CsCaBN2 (I-4m2)

This crystal was modelled from NaCaBN2 (I-4m2; itself a constructed crystal) by replacing Na by Cs.

VASP relaxed the cell in HSE06, with PBE PAW potentials (B, N, Ca_sv, Cs_sv), a 520 eV cutoff, Gaussian smearing of 0.02 eV, 25% exact exchange screened at 0.2 1/Å, and energies, forces and stresses corrected to twice the k-points along each axis by r2SCAN's change. That geometry also served for RPA@r2SCAN (VASP). A copy was also relaxed with r2SCAN (VASP).

Computing times, on virtual CPUs of a shared Intel Xeon server
Method | k-points | One run
HSE06 (VASP) | 5×5×5 | not given
r2SCAN (VASP) | 8×8×8 | not given
MS2 (GPAW) | 8×8×8 | 3.5 min on 6 CPUs
sX-LDA (VASP) | 5×5×5 | not given
RPA@r2SCAN (VASP) | n/a | not given
One run is the wall time to compute the 5-atom cell from scratch, at fixed geometry with those k-points, plus any analysis of its bands, orbitals and charges, which differs between methods. Semilocal runs correct the energies, forces and stresses of HSE06 (VASP) for a coarse k-mesh, and a single run's time leaves them out. The RPA's time for a cell covers about twenty starts of its program, on the primitive cell and several k-meshes, which count as one run.

A machine-learned potential finds that this structure, once disturbed, distorts and gains at least 313 meV per atom. The RPA's numerical error is about 5 meV per atom in a crystal with a clear gap and 15 in one without, or at times three times that, so it doesn't resolve smaller differences.

The crystal is tetragonal (I-4m2). Its primitive cell in POSCAR format:
CsCaBN2
1.0
-2.5555 2.5555 4.7361
2.5555 -2.5555 4.7361
2.5555 2.5555 -4.7361
B N Cs Ca
1 2 1 1
Direct
0.25 0.75 0.5
0.1082 0.6082 0.5
0.3918 0.8918 0.5
0 0 0
0.5 0.5 0

Property | HSE06 | r2SCAN | RPA@r2SCAN
Band gap (eV) | 1.56 | 0.78 | n/a
Formation energy (eV/atom) | −0.454 | −0.577 | −0.478
Volume per atom (Å³) | 24.74 | 24.86 | n/a
Harmonic-mean electron mass (m_e) | n/a | 0.493 | n/a

In HSE06 the gap is direct; the valence edge is mainly N p; the conduction edge is mainly Ca s and N s.

At 0 K, PBEsol in the program Quantum ESPRESSO finds it unstable, with imaginary vibration at the zone centre (down to 207i cm⁻¹).